Relaxed structures: I4/mmm Bi2O2Te(101) on Fd-3m Ge(111)

2 cells of Bi2O2Te(101) on 4 of Ge(111), with [010] along [10-1]; the film is strained by +4.2% and +0.5% in the plane and −1.2% along its normal. The learned potential PET-MAD placed the film on the substrate, for up to three pairs of terminations. DFT then relaxed up to 6 Å on each side of the interface, with the rest of the substrate held and the rest of the film rigid, and the same atoms of each slab alone.

The strained slab of I4/mmm Bi2O2Te(101) alone (24 Bi, 24 O and 12 Te atoms), relaxed in r2SCAN+rVV10:
60
Lattice="4.0008 0 0 0 13.8592 0 0 0 34.56" pbc="T T F"
Bi 1.977 6.462 6.867
Bi 3.978 13.391 6.867
O 3.968 5.309 7.138
O 1.967 12.239 7.139
Te 1.96 1.73 7.805
Te 3.957 8.66 7.805
O 1.974 5.681 8.9
O 3.974 12.61 8.901
Bi 3.978 4.583 9.162
Bi 1.978 11.513 9.163
Bi 0.048 0.647 10.4
Bi 2.046 7.577 10.4
O 3.97 6.286 10.723
O 1.969 13.216 10.723
Te 1.963 2.993 11.672
Te 3.964 9.923 11.672
O 1.99 6.885 12.606
O 3.99 13.814 12.606
Bi 3.994 5.738 13.007
Bi 1.994 12.668 13.007
Bi 3.993 1.759 14.054
Bi 1.992 8.688 14.054
O 1.987 0.584 14.46
O 3.987 7.513 14.46
Te 1.985 4.335 15.406
Te 3.985 11.264 15.406
O 3.99 1.195 16.357
O 1.99 8.124 16.357
Bi 1.994 0.049 16.758
Bi 3.994 6.978 16.758
Bi 3.993 2.999 17.805
Bi 1.992 9.928 17.805
O 1.987 1.824 18.211
O 3.987 8.753 18.211
Te 1.985 5.574 19.157
Te 3.985 12.504 19.157
O 3.99 2.435 20.108
O 1.99 9.364 20.108
Bi 1.994 1.288 20.509
Bi 3.994 8.218 20.509
Bi 3.993 4.239 21.556
Bi 1.992 11.168 21.556
O 1.987 3.064 21.963
O 3.987 9.993 21.963
Te 1.985 6.814 22.908
Te 3.985 13.744 22.908
O 3.99 3.609 23.833
O 1.99 10.539 23.833
Bi 1.999 2.361 24.161
Bi 4 9.29 24.161
Bi 3.989 5.328 25.39
Bi 1.988 12.257 25.39
O 1.991 4.196 25.637
O 3.991 11.125 25.637
Te 0.002 1.205 26.73
Te 2.002 8.135 26.73
O 3.991 4.564 27.413
O 1.991 11.494 27.413
Bi 1.973 3.415 27.684
Bi 3.973 10.345 27.684
